Relaxed structures from a DFT study of these cases:
- the reaction HfH2* + F* + H2(g) → HfH3* + HF(g) at a top Hf atom (originally bonded to already come out onto the surface, 6.3 Å from its site, and has 6 F) on fluorinated monoclinic HfO2(-111), with 18.3 F per nm²
- the reaction HfH3* + F* → Hf vacancy + HfH3F(g) at a top Hf atom (originally bonded to already come out onto the surface, 6.3 Å from its site, and has 6 F) on fluorinated monoclinic HfO2(-111), with 18.3 F per nm²
- the reaction Hf* + 4 F* → Hf vacancy + HfF4(g) at a top Hf atom (originally bonded to already come out onto the surface, 6.3 Å from its site, and has 6 F) on fluorinated monoclinic HfO2(-111), with 18.3 F per nm²
- the reaction Hf* + 4 F* + 3 H2(g) → Hf vacancy + HfH3F(g) + 3 HF(g) at a top Hf atom (originally bonded to already come out onto the surface, 6.3 Å from its site, and has 6 F) on fluorinated monoclinic HfO2(-111), with 18.3 F per nm²
- the reaction HfH2* + F* + SiH4(g) → HfH3* + SiH3F(g) at a top Hf atom (originally bonded to already come out onto the surface, 6.3 Å from its site, and has 6 F) on fluorinated monoclinic HfO2(-111), with 18.3 F per nm²
- the reaction Hf* + 4 F* + 3 SiH4(g) → Hf vacancy + HfH3F(g) + 3 SiH3F(g) at a top Hf atom (originally bonded to already come out onto the surface, 6.3 Å from its site, and has 6 F) on fluorinated monoclinic HfO2(-111), with 18.3 F per nm²
- a top Hf atom (originally bonded to already come out onto the surface, 6.3 Å from its site, and has 6 F) carrying 2 H (the surface has 2 F fewer) on fluorinated monoclinic HfO2(-111), with 18.3 F per nm²
- a top Hf atom (originally bonded to already come out onto the surface, 6.3 Å from its site, and has 6 F) carrying 3 H (the surface has 3 F fewer) on fluorinated monoclinic HfO2(-111), with 18.3 F per nm²

They can include metastable forms and reference structures, such as a clean host or a free molecule. Learned potentials proposed many of the starting structures, and made any amorphous part.

A slab (F45H3Hf36O48), relaxed in r2SCAN+rVV10 with the first 48 atoms held:
132
Lattice="11.8704 0 0 -4.9449 11.0328 0 0 0 30" pbc="T T F"
F 9.338 1.95 6.002
F 3.736 5.632 6
F -1.868 9.308 6
F 6.496 1.331 6.55
F 0.893 5.012 6.549
F 7.156 8.689 6.55
F 2.478 2.904 6.79
F 8.741 6.584 6.793
F 3.136 10.257 6.793
F -0.059 2.375 6.91
F 6.208 6.051 6.912
F 0.603 9.726 6.913
F 7.902 3.656 7.112
F 2.297 7.333 7.113
F -3.308 11.009 7.113
F 10.588 0.273 7.436
F 4.982 3.952 7.436
F -0.624 7.63 7.437
O 4.238 0.622 7.831
Hf 9.644 2.478 7.787
O -1.368 4.301 7.831
Hf 4.039 6.155 7.787
O 4.898 7.978 7.832
Hf -1.566 9.832 7.787
Hf 6.326 0.195 8.047
Hf 0.721 3.875 8.045
Hf 6.986 7.552 8.046
Hf 3.796 2.488 8.232
Hf -1.809 6.166 8.234
Hf 4.457 9.844 8.233
F 8.348 0.873 8.5
F 2.743 4.551 8.499
F -2.862 8.229 8.502
Hf 0.484 0.349 8.714
Hf 6.749 4.027 8.713
Hf 1.143 7.705 8.713
F 1.806 2.053 8.871
O 5.873 2.157 8.941
F 8.072 5.729 8.873
O 0.267 5.835 8.941
F 2.467 9.407 8.875
O 6.533 9.512 8.942
O -0.677 2.062 9.205
O 5.588 5.74 9.205
O -0.017 9.419 9.206
O 8.494 3.226 9.455
O 2.889 6.904 9.455
O -2.716 10.583 9.456
O 3.81 2.91 10.168
O -1.797 6.6 10.18
O 4.476 10.265 10.174
O 6.605 0.187 10.472
O 1 3.893 10.486
O 7.268 7.567 10.506
O 0.214 0.248 10.822
O 6.473 3.929 10.813
O 0.877 7.606 10.818
Hf 5.512 1.961 11.079
Hf -0.125 5.664 11.117
Hf 6.174 9.329 11.099
O 4.218 0.414 11.267
Hf -0.284 2.32 11.3
O -1.404 4.099 11.251
Hf 5.977 5.994 11.308
O 4.866 7.779 11.277
Hf 0.364 9.659 11.292
O 9.641 1.679 11.548
Hf 8.523 3.462 11.493
O 4.018 5.359 11.543
Hf 2.929 7.148 11.502
O -1.585 9.046 11.524
Hf -2.679 10.836 11.526
Hf 8.348 0.124 11.719
Hf 2.738 3.79 11.703
Hf -2.842 7.482 11.754
O 1.76 1.858 11.991
O 8.032 5.526 11.98
O 2.426 9.199 12.004
O 7.244 1.884 12.31
O 1.625 5.59 12.365
O -3.957 9.264 12.378
O 4.44 2.842 12.625
O 5.087 10.214 12.644
O -1.154 6.55 12.679
O -0.205 2.662 13.332
O 6.004 6.255 13.349
O 0.377 9.844 13.355
O 2.67 0.115 13.596
O 8.876 3.69 13.559
O 3.243 7.346 13.627
F 0.137 0.109 13.934
O 2.409 3.615 13.855
F 6.442 3.725 13.883
O 8.602 7.273 13.908
O 3.019 10.969 13.874
Hf 1.472 1.784 14.128
Hf 7.757 5.409 14.071
Hf 2.122 9.107 14.093
F 5.512 1.204 14.343
F 0.793 7.358 14.345
F 6.137 8.581 14.321
F -0.098 5.031 14.501
Hf 4.486 3.246 14.558
Hf 2.046 5.58 14.624
Hf 5.074 10.656 14.577
Hf 7.574 1.946 14.748
Hf -1.295 6.933 14.711
Hf -3.725 9.286 14.77
O 9.641 1.518 14.902
O 4.09 5.122 14.932
O -1.67 8.886 14.923
Hf -1.46 3.386 14.972
Hf -0.771 10.665 15.033
Hf 4.877 6.982 15.075
H 9.467 5.354 15.204
F 3.262 1.863 15.417
F 3.906 9.152 15.362
F 0.309 2.268 15.709
F 6.627 5.788 15.693
F 1.04 9.62 15.706
H 8.435 3.393 15.794
F 2.816 6.984 15.947
F -2.996 10.851 15.854
F 5.898 2.899 15.977
F 6.4 10.238 16.014
F 1.707 4.623 16.223
F 7.483 0.857 16.291
F 8.015 8.145 16.271
F -0.619 6.753 16.476
H -1.353 3.962 16.693
F 4.39 0.099 16.847
F 5.255 7.532 16.833

A slab (F45H3Hf36O48), relaxed in r2SCAN+rVV10 with the first 48 atoms held:
132
Lattice="11.8704 0 0 -4.9449 11.0328 0 0 0 30" pbc="T T F"
F 9.338 1.95 6.002
F 3.736 5.632 6
F -1.868 9.308 6
F 6.496 1.331 6.55
F 0.893 5.012 6.549
F 7.156 8.689 6.55
F 2.478 2.904 6.79
F 8.741 6.584 6.793
F 3.136 10.257 6.793
F -0.059 2.375 6.91
F 6.208 6.051 6.912
F 0.603 9.726 6.913
F 7.902 3.656 7.112
F 2.297 7.333 7.113
F -3.308 11.009 7.113
F 10.588 0.273 7.436
F 4.982 3.952 7.436
F -0.624 7.63 7.437
O 4.238 0.622 7.831
Hf 9.644 2.478 7.787
O -1.368 4.301 7.831
Hf 4.039 6.155 7.787
O 4.898 7.978 7.832
Hf -1.566 9.832 7.787
Hf 6.326 0.195 8.047
Hf 0.721 3.875 8.045
Hf 6.986 7.552 8.046
Hf 3.796 2.488 8.232
Hf -1.809 6.166 8.234
Hf 4.457 9.844 8.233
F 8.348 0.873 8.5
F 2.743 4.551 8.499
F -2.862 8.229 8.502
Hf 0.484 0.349 8.714
Hf 6.749 4.027 8.713
Hf 1.143 7.705 8.713
F 1.806 2.053 8.871
O 5.873 2.157 8.941
F 8.072 5.729 8.873
O 0.267 5.835 8.941
F 2.467 9.407 8.875
O 6.533 9.512 8.942
O -0.677 2.062 9.205
O 5.588 5.74 9.205
O -0.017 9.419 9.206
O 8.494 3.226 9.455
O 2.889 6.904 9.455
O -2.716 10.583 9.456
O 3.81 2.909 10.169
O -1.797 6.6 10.18
O 4.475 10.265 10.174
O 6.605 0.188 10.472
O 1 3.892 10.487
O 7.268 7.567 10.506
O 0.214 0.248 10.822
O 6.473 3.93 10.813
O 0.877 7.606 10.818
Hf 5.512 1.961 11.079
Hf -0.125 5.663 11.117
Hf 6.174 9.329 11.099
O 4.218 0.414 11.267
Hf -0.284 2.32 11.3
O -1.403 4.099 11.25
Hf 5.977 5.994 11.308
O 4.866 7.779 11.277
Hf 0.364 9.66 11.292
O 9.641 1.68 11.548
Hf 8.524 3.463 11.493
O 4.018 5.359 11.544
Hf 2.929 7.148 11.502
O -1.585 9.046 11.525
Hf -2.68 10.836 11.526
Hf 8.348 0.124 11.719
Hf 2.738 3.789 11.704
Hf -2.842 7.482 11.754
O 1.76 1.857 11.992
O 8.033 5.527 11.98
O 2.426 9.2 12.004
O 7.244 1.885 12.311
O 1.625 5.589 12.366
O -3.957 9.263 12.377
O 4.441 2.842 12.626
O 5.087 10.213 12.645
O -1.153 6.551 12.679
O -0.204 2.663 13.332
O 6.004 6.256 13.35
O 0.377 9.844 13.355
O 2.669 0.112 13.597
O 8.877 3.692 13.557
O 3.243 7.347 13.627
F 0.136 0.11 13.933
O 2.409 3.615 13.855
F 6.442 3.726 13.883
O 8.603 7.273 13.908
O 3.018 10.97 13.874
Hf 1.472 1.783 14.129
Hf 7.758 5.409 14.071
Hf 2.122 9.107 14.092
F 5.513 1.204 14.343
F 0.793 7.359 14.344
F 6.138 8.583 14.322
F -0.098 5.032 14.502
Hf 4.486 3.247 14.558
Hf 2.047 5.58 14.623
Hf 5.073 10.657 14.577
Hf 7.573 1.946 14.747
Hf -1.294 6.934 14.711
Hf -3.723 9.288 14.768
O 9.641 1.52 14.901
O 4.091 5.123 14.931
O -1.669 8.887 14.924
Hf -1.46 3.387 14.973
Hf -0.77 10.665 15.033
Hf 4.878 6.984 15.075
H 9.468 5.354 15.204
F 3.264 1.861 15.416
F 3.905 9.152 15.362
F 0.31 2.269 15.709
F 6.628 5.789 15.693
F 1.04 9.62 15.706
H 8.434 3.395 15.79
F 2.815 6.985 15.947
F -2.999 10.854 15.853
F 5.897 2.9 15.977
F 6.396 10.243 16.015
F 1.708 4.623 16.223
F 7.482 0.858 16.291
F 8.012 8.15 16.27
F -0.618 6.751 16.475
H -1.352 3.954 16.696
F 4.389 0.097 16.848
F 5.252 7.531 16.835

A slab (F45H3Hf36O48), relaxed in r2SCAN+rVV10 with the first 48 atoms held:
132
Lattice="11.8704 0 0 -4.9449 11.0328 0 0 0 30" pbc="T T F"
F 9.338 1.95 6.002
F 3.736 5.632 6
F -1.868 9.308 6
F 6.496 1.331 6.55
F 0.893 5.012 6.549
F 7.156 8.689 6.55
F 2.478 2.904 6.79
F 8.741 6.584 6.793
F 3.136 10.257 6.793
F -0.059 2.375 6.91
F 6.208 6.051 6.912
F 0.603 9.726 6.913
F 7.902 3.656 7.112
F 2.297 7.333 7.113
F -3.308 11.009 7.113
F 10.588 0.273 7.436
F 4.982 3.952 7.436
F -0.624 7.63 7.437
O 4.238 0.622 7.831
Hf 9.644 2.478 7.787
O -1.368 4.301 7.831
Hf 4.039 6.155 7.787
O 4.898 7.978 7.832
Hf -1.566 9.832 7.787
Hf 6.326 0.195 8.047
Hf 0.721 3.875 8.045
Hf 6.986 7.552 8.046
Hf 3.796 2.488 8.232
Hf -1.809 6.166 8.234
Hf 4.457 9.844 8.233
F 8.348 0.873 8.5
F 2.743 4.551 8.499
F -2.862 8.229 8.502
Hf 0.484 0.349 8.714
Hf 6.749 4.027 8.713
Hf 1.143 7.705 8.713
F 1.806 2.053 8.871
O 5.873 2.157 8.941
F 8.072 5.729 8.873
O 0.267 5.835 8.941
F 2.467 9.407 8.875
O 6.533 9.512 8.942
O -0.677 2.062 9.205
O 5.588 5.74 9.205
O -0.017 9.419 9.206
O 8.494 3.226 9.455
O 2.889 6.904 9.455
O -2.716 10.583 9.456
O 3.81 2.911 10.173
O -1.801 6.582 10.177
O 4.472 10.271 10.176
O 6.596 0.187 10.472
O 0.996 3.875 10.482
O 7.278 7.536 10.522
O 0.216 0.256 10.819
O 6.48 3.941 10.799
O 0.877 7.61 10.816
Hf 5.501 1.961 11.084
Hf -0.099 5.649 11.092
Hf 6.168 9.328 11.103
O 4.213 0.416 11.284
Hf -0.284 2.316 11.314
O -1.403 4.093 11.272
Hf 5.988 5.984 11.339
O 4.881 7.772 11.265
Hf 0.369 9.659 11.303
Hf 8.516 3.45 11.425
O 9.642 1.683 11.533
O 4.04 5.364 11.548
Hf 2.932 7.148 11.515
O -1.582 9.035 11.541
Hf -2.684 10.827 11.526
Hf 8.342 0.131 11.725
Hf 2.742 3.813 11.723
Hf -2.852 7.476 11.749
O 1.761 1.858 12.004
O 2.428 9.213 12
O 8.067 5.462 12.065
O 7.257 1.909 12.27
O 1.645 5.58 12.322
O -3.963 9.272 12.345
O 4.466 2.878 12.643
O -1.146 6.528 12.64
O 5.097 10.234 12.648
O -0.24 2.638 13.37
O 6.034 6.257 13.379
O 0.404 9.891 13.362
F 8.959 3.574 13.514
O 2.662 0.055 13.619
O 3.345 7.414 13.595
O 2.4 3.634 13.855
F 6.536 3.71 13.937
O -3.247 7.312 13.872
O 3.029 10.991 13.897
F 0.175 0.105 13.959
F 0.863 7.389 13.97
Hf 1.496 1.794 14.115
Hf 2.168 9.093 14.099
Hf 7.821 5.435 14.173
F 6.165 8.611 14.336
F 5.519 1.214 14.354
H 0.038 4.906 14.359
Hf 4.491 3.287 14.574
Hf -1.147 6.866 14.602
Hf 5.11 10.682 14.585
Hf 1.902 5.558 14.798
Hf -3.677 9.253 14.781
O 9.633 1.546 14.948
Hf 7.527 1.853 14.898
O 4.038 5.142 14.993
Hf 4.865 6.982 15.025
O -1.607 8.791 15.023
Hf -0.756 10.607 15.025
Hf -1.311 3.373 15.129
O -2.219 5.302 15.142
F 3.258 1.878 15.392
F 3.926 9.201 15.38
H 0.373 2.291 15.607
H 8.349 3.395 15.698
F 6.63 5.791 15.725
F 1.035 9.5 15.707
F 2.723 7.082 15.895
F -2.907 10.776 15.908
F 5.87 2.876 16.024
F 0.233 6.474 16.035
F 6.412 10.279 16.039
F 1.76 4.389 16.281
F 7.976 8.133 16.281
F 7.467 0.782 16.429
F 4.53 0.18 16.784
F 5.183 7.506 16.81
F -1.135 3.465 16.997

A slab (F45H3Hf36O48), relaxed in r2SCAN+rVV10 with the first 48 atoms held:
132
Lattice="11.8704 0 0 -4.9449 11.0328 0 0 0 30" pbc="T T F"
F 9.338 1.95 6.002
F 3.736 5.632 6
F -1.868 9.308 6
F 6.496 1.331 6.55
F 0.893 5.012 6.549
F 7.156 8.689 6.55
F 2.478 2.904 6.79
F 8.741 6.584 6.793
F 3.136 10.257 6.793
F -0.059 2.375 6.91
F 6.208 6.051 6.912
F 0.603 9.726 6.913
F 7.902 3.656 7.112
F 2.297 7.333 7.113
F -3.308 11.009 7.113
F 10.588 0.273 7.436
F 4.982 3.952 7.436
F -0.624 7.63 7.437
O 4.238 0.622 7.831
Hf 9.644 2.478 7.787
O -1.368 4.301 7.831
Hf 4.039 6.155 7.787
O 4.898 7.978 7.832
Hf -1.566 9.832 7.787
Hf 6.326 0.195 8.047
Hf 0.721 3.875 8.045
Hf 6.986 7.552 8.046
Hf 3.796 2.488 8.232
Hf -1.809 6.166 8.234
Hf 4.457 9.844 8.233
F 8.348 0.873 8.5
F 2.743 4.551 8.499
F -2.862 8.229 8.502
Hf 0.484 0.349 8.714
Hf 6.749 4.027 8.713
Hf 1.143 7.705 8.713
F 1.806 2.053 8.871
O 5.873 2.157 8.941
F 8.072 5.729 8.873
O 0.267 5.835 8.941
F 2.467 9.407 8.875
O 6.533 9.512 8.942
O -0.677 2.062 9.205
O 5.588 5.74 9.205
O -0.017 9.419 9.206
O 8.494 3.226 9.455
O 2.889 6.904 9.455
O -2.716 10.583 9.456
O 3.807 2.911 10.168
O -1.799 6.598 10.182
O 4.475 10.263 10.172
O 6.601 0.187 10.467
O 1.002 3.894 10.487
O 7.269 7.563 10.515
O 0.212 0.246 10.82
O 6.474 3.933 10.814
O 0.878 7.607 10.817
Hf 5.51 1.962 11.074
Hf -0.125 5.666 11.117
Hf 6.17 9.328 11.102
O -1.398 4.1 11.248
O 4.217 0.414 11.265
Hf -0.284 2.319 11.297
Hf 5.982 5.99 11.321
O 4.867 7.776 11.279
Hf 0.36 9.659 11.287
O 9.646 1.678 11.549
Hf 8.526 3.467 11.495
Hf 2.932 7.148 11.502
O -1.589 9.045 11.523
Hf -2.682 10.836 11.524
O 4.02 5.359 11.553
Hf 8.348 0.128 11.711
Hf 2.735 3.788 11.706
Hf -2.847 7.478 11.761
O 1.748 1.858 11.997
O 8.044 5.519 12
O 2.425 9.204 12
O 7.242 1.889 12.301
O 1.627 5.594 12.37
O -3.96 9.266 12.382
O 4.433 2.837 12.617
O 5.077 10.212 12.64
O -1.144 6.562 12.68
O -0.211 2.674 13.341
O 6.026 6.265 13.358
O 0.375 9.836 13.353
O 2.673 0.098 13.589
O 8.902 3.655 13.552
O 3.242 7.356 13.627
F 0.112 0.13 13.903
O 2.403 3.61 13.861
F 6.434 3.741 13.852
O 8.606 7.278 13.92
O 3.02 10.987 13.866
Hf 1.471 1.77 14.147
Hf 7.78 5.387 14.103
Hf 2.131 9.12 14.086
F 5.525 1.219 14.33
F 6.135 8.601 14.318
F 0.799 7.378 14.381
Hf 4.48 3.258 14.545
F -0.077 5.056 14.498
Hf 2.055 5.588 14.624
Hf 5.058 10.682 14.572
Hf 7.578 1.995 14.719
Hf -1.295 6.968 14.704
Hf -3.736 9.317 14.758
O 9.64 1.546 14.936
O 4.094 5.135 14.913
Hf -1.376 3.376 14.981
O -1.688 8.92 14.961
Hf -0.754 10.681 15.012
Hf 4.89 6.995 15.071
H -2.37 5.374 15.162
F 3.277 1.86 15.409
F 3.903 9.166 15.357
H 0.296 2.292 15.594
H 8.306 3.528 15.726
F 6.63 5.807 15.702
F 1.06 9.667 15.7
F -3.111 10.973 15.795
F 5.873 2.924 15.965
F 2.827 6.983 15.952
F 6.365 10.264 16.012
F 1.715 4.615 16.219
F 7.479 0.915 16.273
F 7.993 8.203 16.275
F -0.688 6.7 16.482
F -1.217 3.757 16.822
F 5.256 7.547 16.83
F 4.308 0.041 16.851

A slab (F45H3Hf36O48), relaxed in r2SCAN+rVV10 with the first 48 atoms held:
132
Lattice="11.8704 0 0 -4.9449 11.0328 0 0 0 30" pbc="T T F"
F 9.338 1.95 6.002
F 3.736 5.632 6
F -1.868 9.308 6
F 6.496 1.331 6.55
F 0.893 5.012 6.549
F 7.156 8.689 6.55
F 2.478 2.904 6.79
F 8.741 6.584 6.793
F 3.136 10.257 6.793
F -0.059 2.375 6.91
F 6.208 6.051 6.912
F 0.603 9.726 6.913
F 7.902 3.656 7.112
F 2.297 7.333 7.113
F -3.308 11.009 7.113
F 10.588 0.273 7.436
F 4.982 3.952 7.436
F -0.624 7.63 7.437
O 4.238 0.622 7.831
Hf 9.644 2.478 7.787
O -1.368 4.301 7.831
Hf 4.039 6.155 7.787
O 4.898 7.978 7.832
Hf -1.566 9.832 7.787
Hf 6.326 0.195 8.047
Hf 0.721 3.875 8.045
Hf 6.986 7.552 8.046
Hf 3.796 2.488 8.232
Hf -1.809 6.166 8.234
Hf 4.457 9.844 8.233
F 8.348 0.873 8.5
F 2.743 4.551 8.499
F -2.862 8.229 8.502
Hf 0.484 0.349 8.714
Hf 6.749 4.027 8.713
Hf 1.143 7.705 8.713
F 1.806 2.053 8.871
O 5.873 2.157 8.941
F 8.072 5.729 8.873
O 0.267 5.835 8.941
F 2.467 9.407 8.875
O 6.533 9.512 8.942
O -0.677 2.062 9.205
O 5.588 5.74 9.205
O -0.017 9.419 9.206
O 8.494 3.226 9.455
O 2.889 6.904 9.455
O -2.716 10.583 9.456
O 3.785 2.905 10.205
O -1.785 6.59 10.167
O 4.484 10.299 10.154
O 6.581 0.22 10.484
O 1.015 3.843 10.527
O 7.276 7.548 10.47
O 0.224 0.274 10.792
O 6.479 3.936 10.82
O 0.869 7.619 10.814
Hf 5.458 2.005 11.133
Hf -0.066 5.65 11.11
Hf 6.138 9.322 11.08
Hf -0.283 2.307 11.238
O 4.876 7.766 11.176
O 4.191 0.417 11.3
O -1.378 4.093 11.277
Hf 5.978 5.992 11.3
Hf 0.385 9.672 11.299
Hf 8.544 3.507 11.507
Hf 2.933 7.144 11.52
Hf -2.675 10.832 11.479
O 9.649 1.701 11.567
O 4.05 5.347 11.567
O -1.573 9.051 11.586
Hf 8.358 0.12 11.688
Hf -2.858 7.457 11.701
Hf 2.772 3.805 11.847
O 8.032 5.536 12.008
O 2.423 9.229 11.961
O 1.75 1.806 12.097
O 7.227 1.916 12.327
O 1.673 5.598 12.284
O -3.975 9.278 12.264
O -1.181 6.531 12.621
O 5.108 10.193 12.624
O 4.444 2.809 12.749
F -0.234 2.61 13.311
O 5.994 6.3 13.349
O 0.506 10.032 13.351
O 3.478 7.581 13.514
O 8.732 3.635 13.589
O 8.055 0.033 13.809
O -2.326 10.928 13.753
O -3.25 7.342 13.853
F 0.831 7.493 13.95
O 2.306 3.63 13.998
Hf 7.661 5.365 14.12
Hf 2.229 9.103 14.09
O 0.18 0.087 14.194
Hf 1.435 1.672 14.166
F -0.052 5.002 14.298
Hf 7.738 2.088 14.436
Hf -3.553 9.336 14.429
H 9.887 1.707 14.531
O 6.427 3.731 14.507
Hf -1.192 6.857 14.578
Hf 5.118 10.775 14.6
F 6.221 8.761 14.662
Hf 4.465 3.373 14.811
F 5.759 1.287 14.851
O -1.509 8.818 14.944
O 3.926 5.277 14.994
Hf 1.791 5.485 15.038
Hf 4.837 7.062 15.032
Hf -0.603 10.639 15.015
F 3.259 1.622 15.274
F 9.353 5.561 15.404
F 3.945 9.271 15.402
F 6.707 6.204 15.718
F 2.564 7.274 15.732
F 1.184 9.725 15.735
H 8.727 0.79 15.912
F 0.389 2.198 15.853
F 0.146 6.552 16.087
F 8.438 3.064 16.171
H 10.792 0.339 16.299
F -3.74 9.646 16.295
F 1.833 4.456 16.591
Hf 10.252 2.204 16.658
F 4.813 3.096 16.66
F 4.904 7.436 16.891
F -0.903 10.777 16.874
F -1.026 3.969 17.026
F 9.978 1.599 18.397

A slab (F45H3Hf36O48), relaxed in r2SCAN+rVV10 with the first 48 atoms held:
132
Lattice="11.8704 0 0 -4.9449 11.0328 0 0 0 30" pbc="T T F"
F 9.338 1.95 6.002
F 3.736 5.632 6
F -1.868 9.308 6
F 6.496 1.331 6.55
F 0.893 5.012 6.549
F 7.156 8.689 6.55
F 2.478 2.904 6.79
F 8.741 6.584 6.793
F 3.136 10.257 6.793
F -0.059 2.375 6.91
F 6.208 6.051 6.912
F 0.603 9.726 6.913
F 7.902 3.656 7.112
F 2.297 7.333 7.113
F -3.308 11.009 7.113
F 10.588 0.273 7.436
F 4.982 3.952 7.436
F -0.624 7.63 7.437
O 4.238 0.622 7.831
Hf 9.644 2.478 7.787
O -1.368 4.301 7.831
Hf 4.039 6.155 7.787
O 4.898 7.978 7.832
Hf -1.566 9.832 7.787
Hf 6.326 0.195 8.047
Hf 0.721 3.875 8.045
Hf 6.986 7.552 8.046
Hf 3.796 2.488 8.232
Hf -1.809 6.166 8.234
Hf 4.457 9.844 8.233
F 8.348 0.873 8.5
F 2.743 4.551 8.499
F -2.862 8.229 8.502
Hf 0.484 0.349 8.714
Hf 6.749 4.027 8.713
Hf 1.143 7.705 8.713
F 1.806 2.053 8.871
O 5.873 2.157 8.941
F 8.072 5.729 8.873
O 0.267 5.835 8.941
F 2.467 9.407 8.875
O 6.533 9.512 8.942
O -0.677 2.062 9.205
O 5.588 5.74 9.205
O -0.017 9.419 9.206
O 8.494 3.226 9.455
O 2.889 6.904 9.455
O -2.716 10.583 9.456
O 3.783 2.911 10.191
O -1.795 6.565 10.175
O 4.477 10.291 10.169
O 6.585 0.205 10.479
O 0.999 3.849 10.513
O 7.28 7.56 10.477
O 0.217 0.262 10.796
O 6.479 3.939 10.819
O 0.871 7.614 10.821
Hf 5.458 2 11.119
Hf -0.071 5.646 11.112
Hf 6.154 9.315 11.074
Hf -0.29 2.304 11.24
O 4.876 7.777 11.2
O 4.195 0.415 11.28
O -1.37 4.077 11.342
Hf 5.974 5.989 11.299
Hf 0.374 9.671 11.309
Hf 8.535 3.493 11.527
O 4.038 5.357 11.536
Hf 2.929 7.142 11.521
O -1.589 9.034 11.546
Hf -2.673 10.821 11.47
O 9.642 1.69 11.571
Hf 8.339 0.118 11.704
Hf -2.859 7.452 11.718
Hf 2.777 3.803 11.825
O 1.749 1.816 12.05
O 8.028 5.535 12.008
O 2.416 9.242 11.978
O 7.221 1.897 12.286
O 1.669 5.585 12.301
O -3.995 9.284 12.326
O -1.182 6.531 12.623
O 5.165 10.238 12.641
O 4.444 2.848 12.71
O 5.969 6.262 13.34
F -0.251 2.38 13.371
O 0.436 9.968 13.37
O 3.434 7.557 13.512
O 8.699 3.639 13.622
O -2.333 10.92 13.599
O -3.233 7.322 13.875
O 3.102 11.029 13.89
O 2.28 3.579 13.982
F 0.81 7.426 13.979
Hf 1.525 1.634 14.129
Hf 7.651 5.371 14.118
Hf 2.167 9.08 14.095
F -0.085 4.946 14.277
Hf 7.677 2.085 14.468
F 6.194 8.698 14.525
Hf -3.472 9.33 14.488
O 0.219 0.055 14.622
F 5.679 1.272 14.643
O 6.426 3.758 14.559
Hf -1.212 6.797 14.592
Hf 5.137 10.641 14.579
Hf 4.486 3.364 14.799
F 9.749 1.557 14.881
O 3.895 5.258 14.948
Hf 1.777 5.472 14.976
Hf 4.81 7.037 15.026
O -1.51 8.76 15.021
Hf -0.654 10.624 15.106
F 3.364 1.59 15.15
F 9.336 5.51 15.448
F 3.899 9.2 15.369
F 6.693 6.219 15.71
F 2.545 7.222 15.749
F 1.137 9.647 15.745
H -2.695 10.617 15.864
F 0.108 6.481 16.097
F 1.071 1.899 16.153
H 7.738 9.213 16.28
F 7.676 1.923 16.353
F 1.758 4.45 16.535
F 5.599 10.518 16.635
F 4.696 3.111 16.662
F 4.41 0.01 16.941
F 4.902 7.434 16.88
Hf 0.592 0.082 17.042
H -3.195 10.198 18.072
F -0.048 0.986 18.556
